Relaxed structures from a DFT study of an O vacancy near the interface of HfO2/SiO2 on Si0.5Ge0.5(001) strained to Si

They can include metastable forms and reference structures, such as a clean host or a free molecule. Learned potentials proposed many of the starting structures, and made any amorphous part.

A periodic cell (Ge40H4Hf33O129Si82, charge +1, net moment 1 μB), relaxed in r2SCAN:
288
Lattice="10.8885 0 0 0 10.8885 0 1.0953 -0.3708 38.3968" pbc="T T T"
O 2.853 2.732 0.037
O 8.318 8.113 0.084
Si 9.469 9.258 0.14
Si 4.039 3.847 0.163
Si 1.977 7.034 0.234
Si 4.046 9.423 0.233
Si 1.596 1.725 0.268
Si 7.219 6.95 0.346
Si 7.49 1.792 0.423
Si 9.128 3.602 0.438
Si 0.211 8.09 1.444
Si 2.837 0.076 1.503
Si 5.653 2.733 1.55
Ge 5.61 8.209 1.543
Si 8.48 0.028 1.579
Si 3.027 5.47 1.587
Ge 0.076 2.779 1.689
Si 8.317 5.392 1.688
Si 4.259 1.364 2.913
Si 9.769 6.774 2.938
Ge 1.545 9.498 2.888
Ge 1.556 4.178 2.987
Ge 4.319 6.824 3.031
Ge 7.021 9.585 2.951
Ge 9.751 1.303 3.116
Ge 6.934 4.073 3.067
Si 2.92 2.724 4.319
Si 8.391 8.15 4.307
Si 5.587 0.008 4.356
Si 8.359 2.722 4.44
Si 0.171 5.472 4.42
Si 2.925 8.208 4.376
Ge 5.638 5.465 4.509
Ge 0.261 10.82 4.465
Ge 6.979 1.338 5.772
Ge 1.619 1.388 5.816
Ge 4.199 4.068 5.807
Si 9.726 4.083 5.805
Ge 1.573 6.823 5.768
Ge 7.072 6.854 5.833
Si 4.278 9.537 5.787
Ge 9.682 9.481 5.798
Si 2.956 -0.001 7.216
Si 8.359 0.006 7.19
Ge 5.615 2.712 7.216
Si 11.063 2.713 7.201
Si 8.398 5.433 7.221
Si 2.91 5.481 7.213
Ge 11.08 8.144 7.239
Si 5.622 8.178 7.204
Si 9.705 1.344 8.579
Ge 1.568 4.087 8.577
Ge 7.002 4.093 8.617
Si 4.281 6.8 8.595
Ge 1.575 9.541 8.625
Ge 7.026 9.524 8.589
Ge 4.266 1.355 8.665
Ge 9.704 6.789 8.67
Si 11.009 -0.031 9.991
Si 8.349 2.674 9.986
Si 2.934 2.788 10.034
Si 5.599 5.436 10.012
Si 2.956 8.155 10.001
Ge 5.684 -0.012 10.07
Ge 11.111 5.419 10.075
Si 8.363 8.198 10.059
Ge 1.535 1.349 11.284
Ge 9.655 4.04 11.397
Ge 6.971 6.806 11.391
Ge 4.309 9.479 11.45
Ge 7.05 1.359 11.511
Si 4.297 4.104 11.465
Ge 1.611 6.837 11.453
Si 9.694 9.537 11.475
Si 2.934 0.067 12.69
Ge 11.011 2.602 12.774
Si 8.351 5.474 12.777
Si 11.072 8.176 12.825
Si 5.629 2.72 12.869
Si 2.983 5.49 12.867
Si 8.343 -0.064 12.963
Ge 5.663 8.115 12.973
Ge 1.538 4.052 14.029
Ge 1.627 9.582 14.075
Si 4.26 1.307 14.184
Ge 7.02 4.122 14.2
Si 9.708 6.804 14.171
Ge 9.706 1.268 14.369
Ge 4.215 6.812 14.477
Ge 7.032 9.493 14.5
Si 2.64 2.507 15.394
Si 10.9 5.205 15.378
Si 5.068 10.429 15.546
Si 0.556 0.167 15.568
Si 8.638 3.02 15.553
Si 3.279 8.77 15.581
Si 5.933 5.657 15.652
Si 8.272 7.803 15.786
O 1.582 1.38 15.924
O 9.8 4.109 15.974
O 7.071 6.743 16.082
H 0.778 5.854 16.46
O 3.087 3.316 16.72
H 5.321 0.018 16.936
O 7.885 2.463 16.883
O 5.449 4.995 17.037
O 11.239 10.26 16.979
O 2.525 8.68 17.054
O 8.979 8.035 17.247
Si 1.317 9.35 17.939
Si 2.694 3.325 18.297
O 10.096 5.877 18.313
Si 7.701 2.94 18.444
O 1.168 3.964 18.445
Si 5.62 4.336 18.509
Si 9.831 7.459 18.525
O 11.265 8.204 18.567
O 2.699 1.812 18.84
O 9.232 3.483 18.83
O 4.051 3.993 18.949
Si 10.562 4.463 18.991
O 1.984 10.211 19.124
O 7.3 1.658 19.342
O 6.111 5.441 19.599
Si 2.103 0.751 19.892
O 9.024 7.72 19.932
O 0.616 1.308 20.248
O 6.675 10.144 20.311
Si 7.514 0.638 20.582
O 10.777 4.736 20.554
O 9.126 0.385 20.672
O 2.988 0.62 21.227
Si 6.448 5.191 21.166
Si 10.393 1.081 21.376
O 7.883 4.54 21.485
Si 9.24 8.012 21.524
Hf 6.034 8.851 21.643
O 5.325 4.18 21.789
O 6.418 6.693 21.797
O 10.421 8.979 21.835
O 7.111 1.252 22.01
O 3.299 5.787 21.987
O 10.065 2.458 22.24
Hf 9.781 4.498 22.183
O 4.184 8.267 22.199
O 9.372 6.617 22.399
O 7.904 8.603 22.352
O 2.892 3.174 22.517
Si 3.928 4.399 22.538
O 1.587 7.723 22.463
O 10.987 0.29 22.664
Si 3.052 7.216 22.689
O 5.422 10.317 22.914
Hf 3.195 1.067 23.146
Hf 0.714 9.255 23.426
O 11.347 4.86 23.484
Hf 7.625 6.672 23.645
O 2.598 9.985 23.611
Hf 6.613 0.879 23.894
O 4.946 2.001 23.939
O 1.606 1.831 24.044
O 6.513 5.052 24.144
O 3.872 4.644 24.189
Hf 10.458 1.556 24.294
O 8.438 2.011 24.347
O 8.906 4.893 24.282
O 5.919 7.652 24.343
O 3.382 7.244 24.366
Hf 1.882 3.848 24.509
Hf 4.465 9.222 24.45
O 11.497 7.853 24.971
Hf 10.467 6.061 25.071
O 8.759 7.475 25.112
O 10.671 10.617 25.064
O 6.246 10.169 25.232
Hf 7.541 3.641 25.338
Hf 5.082 5.963 25.309
O 3.744 0.367 25.377
O 11.035 3.1 25.586
O 1.415 5.505 25.807
O 6.62 1.694 25.897
Hf 4.585 2.229 26.073
O 2.751 3.027 26.226
O 5.626 4.044 26.248
Hf 2.189 7.343 26.331
O 3.751 8.798 26.353
O 6.732 6.298 26.653
O 3.797 6.054 26.832
O 9.82 6.019 26.942
O 8.633 9.788 26.853
Hf 6.846 -0.231 27.098
Hf 8.329 7.608 27.113
Hf 10.552 10.439 27.114
O 1.486 0.796 27.176
O 8.03 3.778 27.234
O 1.31 9.136 27.193
Hf 3.049 10.494 27.227
O 9.956 1.474 27.357
Hf 0.967 2.735 27.482
O 4.726 0.891 27.683
O 6.532 8.824 27.891
Hf 6.539 4.931 28.214
O 1.974 6.922 28.396
O 10.002 7.963 28.356
O 7.302 1.143 28.53
O 10.421 3.932 28.533
O 2.275 3.806 28.644
Hf 8.907 2.513 28.703
O 4.94 3.66 28.755
Hf 3.402 5.492 28.81
O 8.051 6.188 28.878
Hf 9.983 5.873 29.08
O 5.252 6.392 29.176
O 2.801 9.735 29.188
O 10.654 10.352 29.201
Hf 0.863 8.529 29.303
Hf 5.633 1.89 29.533
O 0.957 1.884 29.676
O 7.327 3.484 29.733
Hf 5.8 8.33 29.718
O 5.442 10.486 29.986
O 3.764 1.516 30.228
O 11.099 6.953 30.447
Hf 2.393 2.981 30.522
O 9.309 1.896 30.602
O 2.946 5.125 30.704
O 7.414 8.204 30.702
Hf 3.638 10.369 30.84
Hf 10.931 0.506 30.909
O 9.565 4.679 31.07
O 4.433 8.474 31.216
O 0.954 9.375 31.215
O 5.883 2.516 31.57
Hf 7.96 3.254 31.718
O 1.979 0.87 31.93
O 1.09 3.705 31.973
Si 10.609 4.515 32.281
Si 7.741 8.415 32.268
O 3.533 3.393 32.399
O 7.109 4.937 32.41
O 9.201 7.859 32.544
Hf 11.193 7.88 32.462
O 9.913 0.102 32.602
O 2.422 7.226 32.59
O 7.488 9.965 32.633
Si 4.862 2.613 32.842
Hf 2.544 5.197 32.773
O 7.839 1.72 32.964
O 11.263 5.825 32.951
O 3.249 9.849 33.025
O 6.531 7.602 33.091
Si 8.438 0.256 33.24
O 4.292 1.134 33.228
Si 2.782 0.485 33.314
O 4.755 5.953 33.268
Hf 4.088 7.963 33.278
O 9.8 3.586 33.383
Si 6.404 5.949 33.417
O 5.464 3.332 34.182
O 11.231 8.719 34.269
O 1.955 0.781 34.636
O 2.466 5.197 34.743
O 7.212 5.846 34.838
O 8.294 0.067 34.867
Si 10.013 3.435 35.039
O 3.451 7.618 35.148
O 11.535 2.881 35.404
O 8.819 2.514 35.591
O 9.675 4.914 35.585
O 9.291 7.466 35.591
O 3.513 2.543 35.676
Si 5.139 2.8 35.7
Si 10.792 8.133 35.693
O 6.223 1.572 35.843
Si 1.983 1.955 35.758
Si 8.522 6.053 35.783
Si 2.475 6.451 35.756
Si 7.835 1.244 35.868
O 11.86 6.98 36.075
O 5.469 3.788 36.967
O 10.842 9.209 36.952
O 1.89 1.25 37.223
O 2.902 5.871 37.226
O 7.917 5.952 37.296
O 8.161 0.774 37.377
H 5.747 9.603 37.39
H 10.712 3.659 37.512
O 4.021 7.93 38.23

A periodic cell (Ge40H4Hf33O129Si82, charge +2, net moment 2 μB), relaxed in r2SCAN:
288
Lattice="10.8885 0 0 0 10.8885 0 1.0953 -0.3708 38.3968" pbc="T T T"
O 2.908 2.694 0.024
O 8.374 8.064 0.077
Si 9.502 9.233 0.145
Si 4.082 3.822 0.163
Si 2.015 7.017 0.236
Si 1.642 1.699 0.258
Si 7.256 6.919 0.337
Si 4.1 9.394 0.252
Si 7.526 1.764 0.424
Si 9.17 3.566 0.45
Si 2.879 0.044 1.513
Si 0.251 8.065 1.455
Si 8.507 -0.008 1.585
Si 5.693 2.7 1.562
Si 3.059 5.436 1.587
Ge 5.658 8.169 1.561
Ge 0.123 2.739 1.694
Si 8.351 5.356 1.692
Si 4.307 1.322 2.929
Si 9.814 6.73 2.946
Ge 1.596 9.457 2.904
Ge 1.606 4.132 2.998
Ge 4.364 6.775 3.039
Ge 7.07 9.539 2.971
Ge 9.8 1.254 3.118
Ge 6.985 4.026 3.085
Si 2.969 2.677 4.34
Si 8.44 8.1 4.328
Si 5.635 -0.043 4.378
Si 0.218 5.421 4.435
Si 2.976 8.156 4.397
Si 8.415 2.666 4.461
Ge 5.681 5.416 4.527
Ge 0.305 10.773 4.481
Ge 1.671 1.332 5.836
Ge 7.043 1.27 5.798
Ge 4.253 4.012 5.833
Si 9.789 4.022 5.83
Ge 1.63 6.76 5.792
Ge 9.738 9.424 5.819
Si 4.336 9.476 5.814
Ge 7.123 6.796 5.855
Si 3.01 -0.061 7.237
Si 8.418 -0.07 7.232
Si 0.238 2.651 7.239
Ge 5.682 2.654 7.235
Si 8.453 5.368 7.241
Si 5.678 8.112 7.242
Si 2.966 5.417 7.251
Ge 0.245 8.084 7.261
Si 9.765 1.277 8.616
Ge 1.642 4.011 8.631
Ge 7.068 4.025 8.649
Si 4.345 6.725 8.64
Ge 7.098 9.428 8.646
Ge 1.635 9.473 8.647
Ge 4.338 1.289 8.677
Ge 9.764 6.718 8.691
Si 8.409 2.607 10.028
Si 3.007 8.083 10.031
Si 11.073 10.784 10.021
Ge 5.749 -0.075 10.09
Si 3.044 2.716 10.081
Ge 11.159 5.349 10.105
Si 5.672 5.354 10.062
Si 8.422 8.075 10.129
Ge 1.634 1.267 11.293
Ge 9.702 3.981 11.447
Ge 1.669 6.749 11.485
Ge 7.047 6.654 11.507
Ge 4.38 9.405 11.457
Si 9.764 9.444 11.501
Ge 7.096 1.299 11.551
Si 4.418 4.018 11.551
Si 3.02 -0.014 12.709
Ge 11.14 2.575 12.744
Si 3.071 5.42 12.894
Si 11.121 8.071 12.865
Si 5.752 2.64 13.019
Si 8.391 5.285 12.958
Ge 5.709 8.038 12.988
Si 8.391 10.74 12.952
Ge 1.637 3.997 14.077
Ge 1.745 9.451 14.064
Si 4.311 1.225 14.245
Ge 9.847 1.179 14.239
Si 9.74 6.72 14.241
Ge 4.301 6.723 14.512
Ge 7.067 9.428 14.493
Ge 7.175 3.876 14.568
Si 11.029 5.191 15.424
Si 0.625 0.063 15.452
Si 2.68 2.414 15.457
Si 3.351 8.687 15.632
Si 5.127 10.345 15.589
Si 9.085 2.737 15.818
Si 5.965 5.561 15.767
Si 8.251 7.757 15.793
O 1.614 1.271 15.948
O 10.075 4.008 16.105
O 7.087 6.677 16.179
H 0.904 5.931 16.449
O 3.07 3.192 16.839
O 11.155 10.144 16.834
H 5.407 -0.08 16.98
O 2.545 8.697 17.102
O 9.231 1.806 17.22
O 5.299 5.042 17.154
O 8.907 8.152 17.249
Si 1.244 9.331 17.852
Si 2.519 3.471 18.334
O 9.926 5.955 18.291
O 1.29 4.515 18.392
Si 5.345 4.126 18.495
Si 9.745 7.55 18.503
O 11.229 8.195 18.544
Si 9.358 1.987 18.82
O 1.95 2.091 18.941
O 1.73 10.358 19.011
O 9.806 3.477 19.086
O 3.824 4.027 19.121
Si 10.746 4.809 19.092
O 7.952 1.525 19.426
O 6.307 4.893 19.556
Si 1.492 0.838 19.808
O 10.593 1.064 19.916
O 8.983 7.837 19.921
O 6.51 10.211 20.206
O 10.898 5.213 20.623
Si 7.283 0.679 20.666
Si 6.4 5.085 21.157
O 2.119 0.819 21.261
O 8.63 0.264 21.508
Si 9.228 8.099 21.512
Hf 5.962 8.779 21.482
Si 10.005 1.085 21.621
O 6.244 6.661 21.567
O 6.499 1.568 21.736
O 7.85 4.728 21.75
O 5.228 4.174 21.828
O 10.36 9.144 21.804
O 9.96 2.656 21.897
O 3.22 5.812 21.982
Hf 9.848 4.625 22.171
O 4.101 8.306 22.162
O 7.803 8.539 22.258
O 9.433 6.742 22.42
O 1.501 7.779 22.437
O 2.741 3.244 22.55
Si 3.83 4.427 22.558
Si 2.959 7.248 22.656
O 5.538 10.226 22.791
O 10.806 0.465 22.854
Hf 2.861 1.175 23.15
Hf 11.529 9.32 23.428
O 11.329 4.953 23.517
Hf 7.586 6.629 23.501
O 2.536 10.043 23.502
Hf 6.49 0.965 23.683
O 4.752 1.947 23.828
O 6.462 5.059 24.125
O 1.393 1.957 24.159
O 8.431 2.002 24.19
O 3.817 4.657 24.212
O 8.897 4.915 24.25
O 3.32 7.274 24.321
O 5.878 7.645 24.25
Hf 4.426 9.228 24.303
Hf 1.802 3.951 24.601
Hf 10.35 1.538 24.773
O 11.446 7.887 24.939
Hf 10.403 6.118 25.091
O 8.657 7.43 25.053
O 6.011 10.308 25.141
O 10.721 10.5 25.139
O 3.456 0.533 25.329
Hf 7.496 3.667 25.27
Hf 5.054 6.006 25.295
O 6.547 1.785 25.69
O 10.968 3.28 25.736
O 1.375 5.594 25.842
Hf 4.51 2.264 25.956
O 3.698 8.914 26.228
O 2.712 3.103 26.279
O 5.584 4.085 26.251
Hf 2.173 7.426 26.302
O 6.67 6.343 26.637
O 8.455 9.817 26.621
O 3.773 6.145 26.815
Hf 6.699 -0.207 26.985
O 9.735 1.406 27.012
O 9.81 6.121 26.992
Hf 8.245 7.671 27.048
Hf 10.387 10.278 27.146
Hf 2.929 10.587 27.14
O 1.324 0.853 27.172
O 8.002 3.813 27.162
O 1.299 9.186 27.159
O 4.68 0.95 27.569
Hf 0.999 2.8 27.563
O 6.464 8.87 27.834
O 9.951 8.323 28.12
Hf 6.503 4.96 28.18
O 7.214 1.156 28.409
O 1.991 7.042 28.396
O 10.337 3.891 28.511
Hf 8.836 2.442 28.559
O 2.244 3.943 28.66
O 4.909 3.742 28.794
Hf 3.4 5.612 28.813
O 8.023 6.259 28.848
Hf 9.912 5.81 29.065
O 2.743 9.828 29.145
O 5.259 6.457 29.155
O 10.64 10.497 29.19
Hf 0.837 8.607 29.257
Hf 5.593 1.928 29.485
O 7.345 3.489 29.638
O 0.979 1.984 29.659
Hf 5.794 8.401 29.695
O 5.408 10.548 29.928
O 3.74 1.569 30.174
O 10.965 7.035 30.306
O 9.281 1.904 30.486
Hf 2.428 3.076 30.517
O 2.942 5.217 30.702
O 7.422 8.292 30.659
Hf 3.6 10.416 30.795
Hf 10.936 0.596 30.893
O 9.586 4.682 31.045
O 4.412 8.527 31.169
O 0.941 9.416 31.172
O 5.892 2.545 31.517
Hf 7.964 3.278 31.641
O 1.994 0.913 31.903
O 1.117 3.741 31.973
Si 7.743 8.468 32.233
Si 10.627 4.542 32.271
O 3.576 3.458 32.361
O 7.109 4.959 32.355
Hf 11.186 7.942 32.449
O 9.202 7.905 32.51
O 9.921 0.159 32.571
O 2.423 7.283 32.575
O 7.492 10.014 32.613
Si 4.891 2.655 32.813
Hf 2.571 5.255 32.771
O 7.861 1.771 32.909
O 11.27 5.886 32.878
O 6.537 7.634 33.037
O 3.255 9.893 32.995
Si 8.447 0.305 33.213
O 4.306 1.181 33.187
O 4.763 5.995 33.239
Si 2.798 0.531 33.289
Hf 4.095 8.014 33.26
O 9.834 3.62 33.376
Si 6.419 5.978 33.375
O 5.49 3.358 34.162
O 11.221 8.755 34.25
O 1.976 0.819 34.613
O 2.468 5.234 34.729
O 8.317 0.114 34.835
O 7.239 5.876 34.789
Si 10.042 3.462 35.036
O 3.47 7.647 35.124
O 11.562 2.907 35.404
O 8.843 2.544 35.58
O 9.702 4.946 35.57
O 9.299 7.492 35.572
O 3.54 2.572 35.657
Si 5.167 2.821 35.686
Si 2.493 6.484 35.749
Si 10.796 8.16 35.685
O 6.251 1.593 35.82
Si 2.012 1.979 35.753
Si 8.535 6.074 35.762
Si 7.864 1.272 35.862
O 11.878 7.015 36.047
O 5.501 3.791 36.966
O 10.853 9.218 36.956
O 1.933 1.253 37.208
O 2.918 5.89 37.209
O 7.93 5.958 37.273
O 8.193 0.782 37.362
H 5.811 9.574 37.414
H 10.744 3.624 37.519
O 4.079 7.9 38.238

A periodic cell (Ge40H4Hf33O129Si82, charge +2), relaxed in r2SCAN:
288
Lattice="10.8885 0 0 0 10.8885 0 1.0953 -0.3708 38.3968" pbc="T T T"
O 2.907 2.695 0.026
O 8.373 8.065 0.079
Si 9.5 9.233 0.144
Si 4.081 3.822 0.163
Si 2.013 7.016 0.236
Si 1.641 1.699 0.257
Si 7.255 6.918 0.336
Si 4.098 9.393 0.251
Si 7.525 1.764 0.424
Si 9.169 3.566 0.449
Si 2.878 0.044 1.512
Si 0.25 8.064 1.453
Si 8.506 -0.008 1.584
Si 5.692 2.7 1.561
Si 3.058 5.436 1.587
Ge 5.656 8.169 1.56
Ge 0.121 2.739 1.694
Si 8.35 5.356 1.692
Si 4.306 1.322 2.928
Si 9.813 6.729 2.946
Ge 1.595 9.456 2.902
Ge 1.605 4.131 2.997
Ge 4.363 6.774 3.039
Ge 7.069 9.538 2.97
Ge 9.798 1.254 3.118
Ge 6.985 4.025 3.086
Si 2.968 2.676 4.339
Si 8.438 8.098 4.327
Si 5.634 -0.043 4.377
Si 0.216 5.42 4.434
Si 2.974 8.155 4.395
Si 8.414 2.664 4.461
Ge 5.68 5.414 4.525
Ge 0.304 10.771 4.479
Ge 1.669 1.33 5.834
Ge 7.041 1.268 5.799
Ge 4.253 4.01 5.832
Si 9.787 4.021 5.83
Ge 1.63 6.759 5.79
Ge 9.737 9.424 5.817
Si 4.334 9.475 5.812
Ge 7.122 6.794 5.854
Si 3.008 -0.063 7.237
Si 0.236 2.649 7.238
Ge 5.68 2.652 7.234
Si 2.965 5.415 7.249
Si 8.452 5.367 7.242
Si 5.676 8.111 7.239
Si 8.416 10.816 7.232
Ge 0.244 8.082 7.258
Si 9.763 1.275 8.615
Ge 1.641 4.01 8.628
Ge 7.065 4.023 8.648
Si 4.344 6.724 8.637
Ge 7.095 9.427 8.645
Ge 1.632 9.471 8.646
Ge 4.335 1.288 8.677
Ge 9.763 6.719 8.69
Si 8.406 2.604 10.028
Si 3.005 8.08 10.031
Si 11.07 10.782 10.022
Ge 5.746 -0.078 10.09
Si 3.04 2.715 10.081
Ge 11.161 5.35 10.102
Si 5.67 5.354 10.062
Si 8.42 8.073 10.129
Ge 1.633 1.263 11.293
Ge 9.704 3.981 11.441
Ge 1.669 6.747 11.486
Ge 7.044 6.654 11.507
Ge 4.377 9.402 11.457
Si 9.762 9.441 11.501
Ge 7.094 1.294 11.55
Si 4.414 4.018 11.551
Si 3.019 -0.016 12.713
Ge 11.137 2.573 12.745
Si 3.069 5.417 12.902
Si 11.118 8.067 12.865
Si 5.748 2.637 13.016
Si 8.392 5.282 12.958
Ge 5.708 8.036 12.994
Si 8.387 10.735 12.955
Ge 1.628 3.997 14.079
Ge 1.733 9.455 14.062
Si 4.306 1.228 14.247
Ge 9.834 1.187 14.238
Si 9.736 6.72 14.243
Ge 4.288 6.736 14.517
Ge 7.062 9.427 14.501
Ge 7.162 3.884 14.559
Si 11.024 5.192 15.428
Si 0.614 0.068 15.458
Si 2.675 2.415 15.46
Si 3.341 8.699 15.635
Si 5.124 10.353 15.594
Si 9.075 2.738 15.838
Si 5.961 5.564 15.773
Si 8.251 7.756 15.799
O 1.611 1.268 15.947
O 10.065 4.01 16.106
O 7.087 6.675 16.183
H 0.905 5.927 16.452
O 3.062 3.194 16.836
O 11.152 10.142 16.835
H 5.407 -0.075 16.985
O 5.288 5.017 17.138
O 2.542 8.701 17.104
O 9.246 1.799 17.226
O 8.909 8.147 17.253
Si 1.242 9.335 17.858
Si 2.536 3.473 18.341
O 9.939 5.954 18.291
O 1.309 4.523 18.403
Si 5.385 4.074 18.482
Si 9.749 7.547 18.509
O 11.229 8.198 18.549
Si 9.369 1.987 18.827
O 1.95 2.095 18.941
O 1.731 10.363 19.011
O 9.823 3.477 19.082
O 3.849 4.012 19.118
Si 10.76 4.811 19.096
O 7.963 1.526 19.431
O 6.307 4.911 19.544
Si 1.497 0.843 19.811
O 10.597 1.064 19.92
O 8.986 7.831 19.925
O 6.511 10.215 20.204
O 10.9 5.216 20.627
Si 7.283 0.683 20.665
Si 6.396 5.094 21.145
O 2.124 0.82 21.263
O 8.627 0.263 21.512
Si 9.231 8.1 21.515
Hf 5.963 8.782 21.479
Si 10.002 1.085 21.623
O 6.237 6.668 21.565
O 6.501 1.571 21.738
O 5.231 4.179 21.824
O 7.847 4.746 21.75
O 10.362 9.148 21.803
O 9.953 2.658 21.892
O 3.22 5.814 21.982
Hf 9.845 4.626 22.172
O 4.102 8.31 22.164
O 7.804 8.538 22.256
O 9.44 6.746 22.428
O 1.503 7.783 22.436
O 2.744 3.246 22.549
Si 3.833 4.429 22.555
Si 2.96 7.25 22.656
O 5.542 10.227 22.791
O 10.806 0.469 22.855
Hf 2.864 1.178 23.152
Hf 11.531 9.323 23.427
O 11.329 4.952 23.515
Hf 7.583 6.625 23.494
O 2.539 10.045 23.503
Hf 6.492 0.966 23.683
O 4.755 1.948 23.83
O 6.462 5.057 24.128
O 1.394 1.96 24.158
O 8.432 2.002 24.191
O 3.819 4.658 24.21
O 8.897 4.913 24.248
O 3.32 7.275 24.321
O 5.878 7.644 24.25
Hf 4.43 9.226 24.301
Hf 1.804 3.954 24.599
Hf 10.351 1.54 24.775
O 11.446 7.89 24.937
O 8.653 7.427 25.05
Hf 10.402 6.122 25.085
O 6.01 10.31 25.142
O 10.723 10.502 25.14
O 3.454 0.54 25.331
Hf 7.497 3.667 25.272
Hf 5.055 6.006 25.295
O 6.548 1.786 25.691
O 10.969 3.281 25.737
O 1.374 5.598 25.839
Hf 4.511 2.266 25.957
O 3.697 8.916 26.226
O 2.712 3.107 26.279
O 5.585 4.086 26.254
Hf 2.172 7.428 26.3
O 6.668 6.345 26.639
O 8.456 9.817 26.62
O 3.772 6.147 26.815
Hf 6.7 -0.206 26.984
O 9.734 1.407 27.012
O 9.81 6.122 26.988
Hf 8.245 7.671 27.044
Hf 10.387 10.278 27.146
Hf 2.93 10.589 27.139
O 1.324 0.856 27.174
O 8.003 3.814 27.163
O 1.299 9.187 27.159
O 4.681 0.951 27.57
Hf 1.001 2.803 27.562
O 6.463 8.873 27.834
O 9.952 8.322 28.12
Hf 6.503 4.961 28.181
O 7.215 1.156 28.409
O 1.989 7.042 28.395
O 10.337 3.893 28.511
Hf 8.837 2.444 28.559
O 2.244 3.945 28.661
O 4.909 3.744 28.797
Hf 3.4 5.615 28.813
O 8.025 6.259 28.848
Hf 9.914 5.814 29.061
O 2.744 9.828 29.144
O 5.259 6.459 29.156
O 10.64 10.498 29.19
Hf 0.838 8.608 29.257
Hf 5.593 1.928 29.485
O 7.345 3.489 29.638
O 0.979 1.986 29.659
Hf 5.794 8.403 29.695
O 5.408 10.55 29.929
O 3.741 1.57 30.175
O 10.966 7.038 30.307
O 9.281 1.905 30.486
Hf 2.429 3.078 30.516
O 2.942 5.22 30.702
O 7.422 8.293 30.659
Hf 3.6 10.417 30.795
Hf 10.936 0.597 30.892
O 9.587 4.684 31.045
O 4.413 8.528 31.17
O 0.943 9.417 31.172
O 5.893 2.545 31.518
Hf 7.965 3.279 31.64
O 1.994 0.914 31.904
O 1.117 3.743 31.973
Si 7.743 8.47 32.232
Si 10.627 4.544 32.27
O 3.577 3.46 32.361
O 7.109 4.961 32.356
Hf 11.186 7.943 32.448
O 9.202 7.907 32.51
O 9.922 0.16 32.571
O 2.423 7.285 32.576
O 7.492 10.016 32.613
Si 4.891 2.657 32.813
Hf 2.571 5.256 32.77
O 7.862 1.773 32.91
O 11.271 5.887 32.878
O 6.538 7.636 33.037
O 3.257 9.895 32.997
Si 8.447 0.306 33.212
O 4.305 1.184 33.19
O 4.764 5.997 33.239
Si 2.799 0.533 33.29
Hf 4.095 8.015 33.259
O 9.835 3.621 33.377
Si 6.419 5.98 33.374
O 5.49 3.36 34.163
O 11.221 8.755 34.25
O 1.976 0.82 34.613
O 2.468 5.235 34.728
O 8.317 0.115 34.835
O 7.239 5.877 34.789
Si 10.042 3.463 35.035
O 3.47 7.648 35.125
O 11.562 2.908 35.406
O 8.844 2.545 35.581
O 9.702 4.946 35.571
O 9.299 7.492 35.573
O 3.54 2.573 35.659
Si 5.167 2.822 35.686
Si 2.493 6.485 35.748
Si 10.796 8.161 35.684
O 6.252 1.595 35.82
Si 2.012 1.98 35.753
Si 8.535 6.075 35.762
Si 7.864 1.273 35.861
O 11.878 7.017 36.049
O 5.5 3.791 36.967
O 10.852 9.218 36.956
O 1.933 1.253 37.208
O 2.917 5.89 37.209
O 7.93 5.957 37.273
O 8.193 0.783 37.361
H 5.809 9.573 37.413
H 10.743 3.625 37.519
O 4.076 7.901 38.239
